Relaxed structures from a DFT study of the bcc Mo(110) / about 10 Å of melt-quenched Ti3SiN4 / bcc Mo(110) junction

They can include metastable forms and reference structures, such as a clean host or a free molecule. Learned potentials proposed many of the starting structures, and made any amorphous part.

One of the parted halves (Mo60N31Si5Ti25), relaxed in r2SCAN with the first 24 atoms held:
121
Lattice="8.9117 0 0 -4.4559 9.4523 0 0 0 43" pbc="T T F"
Mo 2.559 0.186 34.191
Mo 7.014 0.186 34.191
Mo 0.331 1.762 34.191
Mo 4.786 1.762 34.191
Mo 2.559 3.337 34.191
Mo 7.014 3.337 34.191
Mo 0.331 4.913 34.191
Mo 4.786 4.913 34.191
Mo -1.897 6.488 34.191
Mo 2.559 6.488 34.191
Mo 0.331 8.063 34.191
Mo 4.786 8.063 34.191
Mo 0.331 0.186 36.419
Mo 4.786 0.186 36.419
Mo 2.559 1.762 36.419
Mo 7.014 1.762 36.419
Mo 0.331 3.337 36.419
Mo 4.786 3.337 36.419
Mo -1.897 4.913 36.419
Mo 2.559 4.913 36.419
Mo 0.331 6.488 36.419
Mo 4.786 6.488 36.419
Mo -1.897 8.063 36.419
Mo 2.559 8.063 36.419
Si 1.163 6.365 17.673
Ti -0.074 8.789 18.061
N -0.224 6.833 18.814
N 3.119 0.391 18.929
N 4.015 3.28 18.885
N 2.462 6.236 18.921
N 5.777 0.249 19.036
Ti -2.087 6.408 19.08
N 0.211 1.14 19.448
N 0.555 4.049 19.613
Ti 2.545 4.257 19.616
Si 5.199 4.333 19.65
Ti 4.432 1.538 19.766
Ti 1.459 7.764 19.829
Ti 1.588 0.04 20.023
Ti 4.023 6.683 20.034
Ti 7.476 0.57 20.096
N -3.026 7.519 20.251
Ti -0.094 5.531 20.618
N 3.181 8.246 20.759
Ti 0.458 2.696 20.869
N 5.638 3.4 21.034
N 2.464 3.375 21.424
N 4.535 0.904 21.618
N 0.731 7.129 21.571
N 7.798 1.459 21.794
N 1.499 0.549 21.901
N -0.347 4.32 22.158
Ti 4.214 4.577 22.208
Ti 5.94 2.142 22.332
Ti -3.128 7.307 22.338
Ti 2.542 7.326 22.51
Ti 2.955 1.828 22.691
Ti 0.06 8.696 22.692
Si 0.005 0.488 22.772
Ti 1.45 4.317 22.984
N 4.31 8.193 23.323
N 5.659 5.554 23.409
N -1.406 7.415 23.43
Ti -1.22 5.497 23.482
N 2.88 5.545 23.571
N 1.655 8.867 23.628
N 4.387 2.963 23.654
N 1.573 2.646 24.009
N 3.391 0.328 24.12
N 6.693 2.178 24.273
Ti 4.252 6.454 24.612
Ti -0.391 2.717 24.662
Ti 5.828 3.993 24.782
Ti 5.089 1.167 24.905
Ti 3.234 9.287 24.914
Si -1.379 8.239 24.991
Ti 3.039 3.655 25.103
N -1.254 4.573 25.242
Ti 1.926 1.167 25.345
Si 0.522 5.169 25.505
N -0.117 1.447 26.074
N 4.277 4.954 26.078
N 4.03 7.917 26.135
N 3.819 1.907 26.241
N 6.238 0.178 26.273
Mo 0.42 3.191 27.416
Mo 4.87 3.381 27.392
Mo -1.719 4.866 27.361
Mo 4.862 6.448 27.427
Mo -1.813 8.064 27.402
Mo 0.44 0 27.476
Mo 4.661 0.261 27.534
Mo 7.09 1.714 27.462
Mo 2.55 4.971 27.543
Mo 2.486 8.083 27.509
Mo 0.382 6.532 27.567
Mo 2.542 1.849 27.795
Mo 7.039 3.343 29.64
Mo 7.027 0.194 29.683
Mo 0.34 4.925 29.721
Mo 4.835 4.906 29.714
Mo -1.897 6.465 29.702
Mo 2.594 6.489 29.73
Mo 4.798 8.032 29.745
Mo 2.531 0.152 29.798
Mo 0.305 1.761 29.757
Mo 4.816 1.761 29.753
Mo 2.592 3.391 29.77
Mo 0.319 8.067 29.77
Mo -1.891 4.91 31.946
Mo 0.313 0.182 31.963
Mo 4.795 0.184 31.954
Mo 2.56 1.755 31.976
Mo 7.013 1.769 31.971
Mo 0.327 3.339 31.95
Mo 4.802 3.346 31.958
Mo 2.557 4.923 31.972
Mo 0.324 6.487 31.953
Mo 4.796 6.49 31.963
Mo -1.904 8.045 31.98
Mo 2.558 8.06 31.973

One of the parted halves (Mo60N34Si5Ti26), relaxed in r2SCAN with the first 24 atoms held:
125
Lattice="8.9117 0 0 -4.4559 9.4523 0 0 0 43" pbc="T T F"
Mo 2.228 0 6.5
Mo 6.684 0 6.5
Mo 0 1.575 6.5
Mo 4.456 1.575 6.5
Mo 2.228 3.151 6.5
Mo 6.684 3.151 6.5
Mo 0 4.726 6.5
Mo 4.456 4.726 6.5
Mo -2.228 6.302 6.5
Mo 2.228 6.302 6.5
Mo 0 7.877 6.5
Mo 4.456 7.877 6.5
Mo 0 0 8.728
Mo 4.456 0 8.728
Mo 2.228 1.575 8.728
Mo 6.684 1.575 8.728
Mo 0 3.151 8.728
Mo 4.456 3.151 8.728
Mo -2.228 4.726 8.728
Mo 2.228 4.726 8.728
Mo 0 6.302 8.728
Mo 4.456 6.302 8.728
Mo -2.228 7.877 8.728
Mo 2.228 7.877 8.728
Mo 6.687 0.004 10.942
Mo 4.449 1.569 10.942
Mo 2.222 6.295 10.949
Mo -0.017 7.861 10.946
Mo 4.461 7.871 10.94
Mo 2.214 -0.001 10.962
Mo 0.007 1.583 10.968
Mo 6.691 3.146 10.966
Mo 2.229 3.159 10.97
Mo -0.004 4.713 10.965
Mo 4.469 4.718 10.97
Mo -2.224 6.284 10.952
Mo 4.481 0.025 13.128
Mo 2.212 7.905 13.105
Mo 8.878 -0.001 13.203
Mo 2.227 1.583 13.183
Mo 6.697 1.584 13.187
Mo 4.453 3.159 13.197
Mo -2.198 4.73 13.224
Mo 2.183 4.711 13.172
Mo -0.032 6.263 13.223
Mo 4.452 6.308 13.176
Mo -2.245 7.862 13.171
Mo -0.015 3.165 13.285
Mo -2.242 9.424 15.24
Mo 4.444 4.719 15.295
Mo 2.245 6.548 15.251
Mo 4.415 1.485 15.448
Mo -0.189 7.849 15.365
Mo 2.149 9.448 15.449
Mo 0.012 1.512 15.478
Mo 6.618 2.993 15.515
Mo 2.26 3.064 15.513
Mo -2.289 6.166 15.5
Mo 4.522 7.885 15.45
Mo 0.305 4.524 16.047
N 0.527 9.312 16.711
N 0.834 0.009 16.799
N 7.295 1.491 16.837
N 6.038 4.516 16.798
N 2.833 7.893 16.764
N 3.189 2.035 17.117
Si 2.511 5.08 17.055
N -0.949 6.888 17.091
Ti 4.482 3.512 17.728
Ti 1.005 7.572 17.683
Ti 3.672 9.337 17.838
N -0.163 3.794 18
Ti -2.705 7.953 17.951
Ti -1.38 5.41 18.2
Ti 4.189 0.655 18.296
Ti 1.492 1.77 18.265
Ti 7.44 2.517 18.607
N 3.265 4.855 18.58
N 5.946 6.124 18.928
N 5.27 2.188 18.992
N 2.461 0.11 19.064
N 4.476 8.119 19.11
Ti 1.201 4.593 19.291
N -0.324 1.204 19.434
N 0.455 8.433 19.399
Ti 4.146 6.316 19.516
N 1.944 2.867 19.708
N -0.391 5.656 20.141
Si 0.806 6.97 20.294
Ti -3.515 9.293 20.412
N 7.031 3.343 20.602
Si 5.507 2.524 20.662
Ti -2.323 6.011 20.814
Ti -0.704 9.148 21.004
Ti 7.834 1.515 21.306
N 4.634 5.972 21.27
N -2.1 7.805 21.326
N 5.711 1.017 21.534
N 2.267 0.927 21.63
Ti 2.47 2.883 21.555
N 4.348 3.211 21.706
Ti -0.598 4.279 21.998
N 1.445 4.468 22.011
N 0.756 7.58 21.998
N 4 9.16 22.093
Ti 4.826 7.51 22.671
Ti 1.989 9.103 22.673
N -2.218 5.486 22.804
N -0.219 2.398 22.856
Ti 4.771 4.783 22.897
Ti 1.744 6.058 23.002
Ti -1.03 7.2 23.093
Ti 1.216 0.771 23.19
Ti 4.643 1.925 23.426
N 3.579 6.135 23.608
N 2.681 2.565 23.717
N -2.831 8.309 23.873
Ti 0.951 3.59 23.998
N 0.104 5.562 24.006
N 6.171 0.642 24.202
N 5.798 3.377 24.152
Ti 7.271 2.171 24.329
Ti -1.676 4.873 24.547
Si -1.492 8.996 24.801
Si 2.473 1.878 25.375

One of the parted halves (Mo60N34Si5Ti26, net moment 1.7 μB), relaxed in r2SCAN with the first 24 atoms held:
125
Lattice="8.9117 0 0 -4.4559 9.4523 0 0 0 43" pbc="T T F"
Mo 2.228 0 6.5
Mo 6.684 0 6.5
Mo 0 1.575 6.5
Mo 4.456 1.575 6.5
Mo 2.228 3.151 6.5
Mo 6.684 3.151 6.5
Mo 0 4.726 6.5
Mo 4.456 4.726 6.5
Mo -2.228 6.302 6.5
Mo 2.228 6.302 6.5
Mo 0 7.877 6.5
Mo 4.456 7.877 6.5
Mo 0 0 8.728
Mo 4.456 0 8.728
Mo 2.228 1.575 8.728
Mo 6.684 1.575 8.728
Mo 0 3.151 8.728
Mo 4.456 3.151 8.728
Mo -2.228 4.726 8.728
Mo 2.228 4.726 8.728
Mo 0 6.302 8.728
Mo 4.456 6.302 8.728
Mo -2.228 7.877 8.728
Mo 2.228 7.877 8.728
Mo 6.687 0.004 10.942
Mo 4.449 1.569 10.943
Mo 2.222 6.294 10.949
Mo -0.017 7.86 10.945
Mo 4.461 7.871 10.94
Mo 0.007 1.583 10.968
Mo 6.691 3.146 10.966
Mo 2.229 3.158 10.97
Mo -0.004 4.713 10.966
Mo 4.469 4.717 10.97
Mo -2.224 6.283 10.952
Mo -2.241 9.451 10.961
Mo 4.482 0.024 13.128
Mo 2.212 7.906 13.104
Mo 2.227 1.582 13.184
Mo 6.698 1.584 13.189
Mo 4.454 3.157 13.197
Mo -2.198 4.73 13.223
Mo 2.183 4.71 13.173
Mo -0.031 6.263 13.223
Mo 4.452 6.308 13.176
Mo -2.245 7.861 13.17
Mo 4.423 9.451 13.204
Mo -0.015 3.164 13.285
Mo 2.246 6.552 15.248
Mo -2.242 9.422 15.24
Mo 4.443 4.715 15.292
Mo 4.416 1.483 15.449
Mo -0.189 7.848 15.365
Mo 0.013 1.51 15.482
Mo 6.621 2.992 15.516
Mo 2.26 3.055 15.513
Mo -2.29 6.165 15.497
Mo 4.523 7.884 15.451
Mo 2.15 9.447 15.451
Mo 0.307 4.526 16.043
N 0.527 9.308 16.713
N 0.834 0.006 16.802
N 7.297 1.489 16.842
N 6.034 4.518 16.792
N 2.833 7.89 16.767
Si 2.516 5.076 17.045
N 3.193 2.033 17.121
N -0.952 6.888 17.091
Ti 4.486 3.509 17.727
Ti 1.006 7.568 17.683
Ti 3.671 9.334 17.843
N -0.173 3.792 17.991
Ti -2.707 7.95 17.954
Ti -1.386 5.407 18.194
Ti 4.192 0.65 18.299
Ti 1.496 1.754 18.261
Ti 7.443 2.51 18.617
N 3.267 4.853 18.572
N 5.943 6.117 18.929
N 5.277 2.184 18.991
N 2.462 0.102 19.063
N 4.476 8.115 19.115
Ti 1.2 4.589 19.265
N -0.323 1.2 19.444
N 0.457 8.425 19.4
Ti 4.143 6.313 19.519
N 1.934 2.868 19.702
N -0.386 5.646 20.139
Si 0.811 6.959 20.292
Ti -3.516 9.291 20.417
N 7.03 3.34 20.615
Si 5.507 2.518 20.662
Ti -2.325 5.996 20.814
Ti -0.698 9.137 21.008
Ti 7.843 1.524 21.331
N 4.631 5.967 21.272
N -2.097 7.791 21.327
N 5.687 1.009 21.538
Ti 2.469 2.874 21.54
N 2.281 0.919 21.624
N 4.344 3.21 21.695
Ti -0.581 4.275 21.991
N 1.471 4.469 22.028
N 0.763 7.566 21.999
N 4.006 9.161 22.107
Ti 4.83 7.506 22.678
Ti 1.988 9.1 22.667
N -2.225 5.472 22.804
N -0.173 2.401 22.85
Ti 4.761 4.775 22.893
Ti 1.745 6.056 23.018
Ti -1.034 7.187 23.092
Ti 1.235 0.765 23.192
Ti 4.649 1.917 23.408
N 3.583 6.14 23.613
N 2.704 2.558 23.719
N -2.823 8.298 23.878
Ti 0.976 3.58 23.984
N 0.096 5.536 24.009
N 5.793 3.358 24.142
N 6.145 0.617 24.201
Ti 7.268 2.139 24.331
Ti -1.692 4.848 24.538
Si -1.48 8.988 24.797
Si 2.47 1.87 25.377

One of the parted halves (Mo60N2Si4Ti), relaxed in r2SCAN with the first 24 atoms held:
67
Lattice="8.9117 0 0 -4.4559 9.4523 0 0 0 43" pbc="T T F"
Mo 0.512 0.334 34.062
Mo 4.968 0.334 34.062
Mo 2.74 1.91 34.062
Mo 7.196 1.91 34.062
Mo 0.512 3.485 34.062
Mo 4.968 3.485 34.062
Mo -1.716 5.06 34.062
Mo 2.74 5.06 34.062
Mo 0.512 6.636 34.062
Mo 4.968 6.636 34.062
Mo -1.716 8.211 34.062
Mo 2.74 8.211 34.062
Mo 2.74 0.334 36.29
Mo 7.196 0.334 36.29
Mo 0.512 1.91 36.29
Mo 4.968 1.91 36.29
Mo 2.74 3.485 36.29
Mo 7.196 3.485 36.29
Mo 0.512 5.06 36.29
Mo 4.968 5.06 36.29
Mo -1.716 6.636 36.29
Mo 2.74 6.636 36.29
Mo 0.512 8.211 36.29
Mo 4.968 8.211 36.29
Ti 4.407 6.709 24.889
Si 0.177 0.295 25.457
Si 4.627 3.433 25.505
Si 2.735 4.94 25.493
Si 2.662 8.338 25.528
N 5.718 6.646 26.165
N -0.964 8.283 26.263
Mo 2.696 0.271 27.3
Mo 4.953 5.114 27.345
Mo -1.578 6.678 27.304
Mo 0.487 1.899 27.395
Mo 2.709 3.398 27.445
Mo 7.194 3.515 27.434
Mo 0.524 5.025 27.409
Mo 2.685 6.612 27.438
Mo 4.861 8.138 27.378
Mo 0.655 8.298 27.37
Mo 7.216 0.427 27.461
Mo 4.948 1.931 27.464
Mo -1.747 8.207 29.531
Mo 4.947 0.323 29.597
Mo 0.515 0.366 29.607
Mo 2.719 1.888 29.63
Mo 7.2 1.95 29.619
Mo 0.509 3.514 29.597
Mo 4.953 3.459 29.615
Mo 2.754 5.046 29.619
Mo -1.741 5.052 29.565
Mo 0.514 6.624 29.578
Mo 4.959 6.622 29.617
Mo 2.747 8.231 29.643
Mo 2.736 0.342 31.836
Mo 7.19 0.339 31.835
Mo 0.505 1.91 31.842
Mo 4.97 1.914 31.835
Mo 2.734 3.481 31.833
Mo 7.197 3.493 31.823
Mo 0.507 5.061 31.821
Mo 4.967 5.066 31.838
Mo -1.707 6.639 31.83
Mo 2.729 6.634 31.842
Mo 0.495 8.215 31.818
Mo 4.98 8.21 31.832

One of the parted halves (Mo60N10Si2Ti9), relaxed in r2SCAN with the first 24 atoms held:
81
Lattice="8.9117 0 0 -4.4559 9.4523 0 0 0 43" pbc="T T F"
Mo 2.228 0 6.5
Mo 6.684 0 6.5
Mo 0 1.575 6.5
Mo 4.456 1.575 6.5
Mo 2.228 3.151 6.5
Mo 6.684 3.151 6.5
Mo 0 4.726 6.5
Mo 4.456 4.726 6.5
Mo -2.228 6.302 6.5
Mo 2.228 6.302 6.5
Mo 0 7.877 6.5
Mo 4.456 7.877 6.5
Mo 0 0 8.728
Mo 4.456 0 8.728
Mo 2.228 1.575 8.728
Mo 6.684 1.575 8.728
Mo 0 3.151 8.728
Mo 4.456 3.151 8.728
Mo -2.228 4.726 8.728
Mo 2.228 4.726 8.728
Mo 0 6.302 8.728
Mo 4.456 6.302 8.728
Mo -2.228 7.877 8.728
Mo 2.228 7.877 8.728
Mo 4.45 1.574 10.949
Mo 0.008 7.859 10.94
Mo 4.457 7.879 10.94
Mo -0.004 1.586 10.953
Mo 2.211 3.155 10.957
Mo 6.68 3.157 10.969
Mo 0.001 4.726 10.972
Mo 4.458 4.728 10.958
Mo -2.22 6.294 10.966
Mo 2.225 6.295 10.956
Mo 2.233 9.449 10.952
Mo -2.229 9.45 10.966
Mo 4.446 6.267 13.147
Mo -0.002 0.005 13.19
Mo 2.193 1.554 13.169
Mo 6.707 1.604 13.197
Mo 4.411 3.15 13.154
Mo -0.017 3.15 13.241
Mo -2.194 4.729 13.2
Mo 2.196 4.732 13.216
Mo 0.033 6.307 13.221
Mo -2.211 7.851 13.151
Mo 2.239 7.903 13.167
Mo 0.025 9.446 13.175
Mo 4.436 1.599 15.279
Mo 4.429 4.653 15.312
Mo 4.592 7.913 15.292
Mo 2.225 2.991 15.436
Mo 6.582 3.086 15.426
Mo -2.224 6.257 15.415
Mo -0.058 7.914 15.386
Mo -2.154 9.444 15.423
Mo 6.67 0.095 15.529
Mo 2.308 6.692 15.491
Mo -0.035 1.462 15.638
Mo 0.068 4.678 15.592
N -0.75 3.189 16.734
N 2.978 1.476 16.837
N -3.695 9.192 16.787
N 5.768 1.617 16.946
N 1.518 8.143 17.035
Si 2.283 4.857 17.119
Si 4.522 5.982 17.289
Ti 4.476 0.146 17.428
Ti 0.343 6.525 17.64
Ti -1.972 4.784 17.847
Ti 3.572 8.518 17.845
Ti -2.505 7.651 17.871
Ti 7.339 1.944 18.107
Ti 3.46 2.9 18.087
Ti 1.291 0.989 18.278
Ti 0.484 3.645 18.41
N -1.231 6.442 18.603
N 4.665 7.109 18.589
N 8.362 0.565 18.93
N 1.989 2.589 19.136
N -1.338 3.549 19.152

One of the parted halves (Mo60N26Si7Ti18), relaxed in r2SCAN with the first 24 atoms held:
111
Lattice="8.9117 0 0 -4.4559 9.4523 0 0 0 43" pbc="T T F"
Mo 0.413 1.191 34.065
Mo 4.869 1.191 34.065
Mo 2.641 2.766 34.065
Mo 7.097 2.766 34.065
Mo 0.413 4.342 34.065
Mo 4.869 4.342 34.065
Mo -1.815 5.917 34.065
Mo 2.641 5.917 34.065
Mo 0.413 7.493 34.065
Mo 4.869 7.493 34.065
Mo -1.815 9.068 34.065
Mo 2.641 9.068 34.065
Mo 2.641 1.191 36.293
Mo 7.097 1.191 36.293
Mo 0.413 2.766 36.293
Mo 4.869 2.766 36.293
Mo -1.815 4.342 36.293
Mo 2.641 4.342 36.293
Mo 0.413 5.917 36.293
Mo 4.869 5.917 36.293
Mo -1.815 7.493 36.293
Mo 2.641 7.493 36.293
Mo -4.043 9.068 36.293
Mo 0.413 9.068 36.293
Si 4.717 0.428 19.512
N 4.158 4.653 19.868
N 1.008 5.354 20.035
Ti -1.652 8.566 20.11
N 5.916 1.37 20.242
Ti 0.959 7.249 20.31
Ti 5.523 3.457 20.623
Ti -0.908 5.139 20.595
N -3.419 7.984 20.584
Ti 2.499 4.538 20.871
Ti 4.753 6.19 20.873
N -1.335 3.337 21.075
N -0.647 7.187 21.265
N 2.825 0.517 21.482
N 6.209 5.31 21.47
N 1.957 8.338 21.548
Si 6.732 0.596 21.575
N 8.435 0.803 21.795
N 4.521 2.966 22.116
N 3.1 5.887 22.05
Ti -0.054 2.596 22.184
Ti -3.466 9.013 22.184
N 1.875 3.165 22.287
Si 3.135 1.964 22.424
Ti -0.208 8.858 22.549
Si 2.654 7.375 22.87
Ti -1.224 6.134 22.996
N 6.008 0.941 23.148
Ti 6.071 3.116 23.399
N 4.081 8.203 23.484
N -1.969 7.939 23.58
N -0.912 2.618 23.897
Ti 2.061 4.579 23.899
N 0.435 5.549 23.898
N 3.242 1.147 23.956
N -2.261 4.994 24.159
Ti 7.839 0.572 24.352
Ti -3.549 7.644 24.835
Ti 5.022 1.043 24.939
Ti -0.497 4.182 25.014
Ti 1.208 7.288 24.975
Si -1.075 8.617 24.973
Ti 1.585 1.501 25.057
N 5.18 3.007 25.121
Si 3.473 5.971 25.38
N 1.461 3.45 25.478
Si 5.714 4.658 25.553
N 1.95 9.127 25.812
N -0.229 1.203 26.037
N -2.486 9.043 25.958
N -0.415 7.34 26.094
Mo 2.499 4.397 27.085
Mo 7.047 1.14 27.315
Mo 4.894 2.734 27.272
Mo 0.408 2.765 27.296
Mo 2.772 7.582 27.25
Mo 0.446 9.016 27.339
Mo 2.819 1.109 27.44
Mo -4.033 9.135 27.371
Mo 0.381 5.97 27.476
Mo 4.931 5.975 27.458
Mo -1.913 7.518 27.457
Mo -1.74 4.346 27.562
Mo 2.652 2.781 29.536
Mo 0.429 1.197 29.592
Mo 4.885 1.199 29.614
Mo 7.106 2.761 29.616
Mo 0.469 4.328 29.638
Mo 4.821 4.332 29.586
Mo 2.652 5.932 29.584
Mo 0.437 7.483 29.611
Mo 4.84 7.497 29.638
Mo -1.804 9.061 29.617
Mo 2.634 9.094 29.564
Mo -1.811 5.917 29.693
Mo 2.641 1.199 31.838
Mo 7.105 1.19 31.828
Mo 0.421 2.777 31.826
Mo 4.86 2.775 31.827
Mo -1.827 4.331 31.835
Mo 2.65 4.341 31.836
Mo 0.421 5.917 31.846
Mo 4.856 5.919 31.842
Mo -1.811 7.491 31.84
Mo 2.631 7.486 31.84
Mo -4.045 9.076 31.832
Mo 0.422 9.078 31.828
